Relaxed structures: Cu3Sn with Pt on 6 of 30 Cu sites and Zn on 2 of 10 Sn sites

The cell and atoms relaxed within their starting symmetry. The learned potential PET-MAD chose the sites of any additives.

The crystal (Cu24Pt6Sn8Zn2), relaxed in r2SCAN:
{"group": "Pm", "cell": {"a": 5.436, "b": 4.374, "c": 24.0, "beta": 96.19}, "sites": [["Cu", "1a", 0.0387, 0, 0.5573], ["Cu", "1a", 0.0408, 0, 0.0658], ["Cu", "1a", 0.128, 0, 0.2712], ["Cu", "1a", 0.2296, 0, 0.4619], ["Cu", "1a", 0.313, 0, 0.6482], ["Cu", "1a", 0.4198, 0, 0.8576], ["Cu", "1a", 0.4366, 0, 0.3669], ["Cu", "1a", 0.5158, 0, 0.557], ["Cu", "1a", 0.6443, 0, 0.766], ["Cu", "1a", 0.753, 0, 0.9753], ["Cu", "1a", 0.8262, 0, 0.1835], ["Cu", "1a", 0.9226, 0, 0.3653], ["Cu", "1b", 0.0717, 0.5, 0.6165], ["Cu", "1b", 0.1742, 0.5, 0.8247], ["Cu", "1b", 0.2425, 0.5, 0.0339], ["Cu", "1b", 0.3844, 0.5, 0.2429], ["Cu", "1b", 0.462, 0.5, 0.4331], ["Cu", "1b", 0.5861, 0.5, 0.151], ["Cu", "1b", 0.67, 0.5, 0.3383], ["Cu", "1b", 0.7701, 0.5, 0.5287], ["Cu", "1b", 0.8597, 0.5, 0.2426], ["Cu", "1b", 0.8607, 0.5, 0.7342], ["Cu", "1b", 0.9548, 0.5, 0.9435], ["Cu", "1b", 0.9774, 0.5, 0.4347], ["Pt", "1a", 0.1384, 0, 0.7577], ["Pt", "1a", 0.2366, 0, 0.9661], ["Pt", "1a", 0.3282, 0, 0.1761], ["Pt", "1b", 0.5706, 0.5, 0.624], ["Pt", "1b", 0.6755, 0.5, 0.8339], ["Pt", "1b", 0.7582, 0.5, 0.0426], ["Sn", "1a", 0.5245, 0, 0.0756], ["Sn", "1a", 0.7307, 0, 0.4627], ["Sn", "1a", 0.8349, 0, 0.6585], ["Sn", "1a", 0.9426, 0, 0.8662], ["Sn", "1b", 0.0644, 0.5, 0.142], ["Sn", "1b", 0.1688, 0.5, 0.3371], ["Sn", "1b", 0.3757, 0.5, 0.7246], ["Sn", "1b", 0.4701, 0.5, 0.9329], ["Zn", "1a", 0.6251, 0, 0.2734], ["Zn", "1b", 0.2737, 0.5, 0.5267]]}
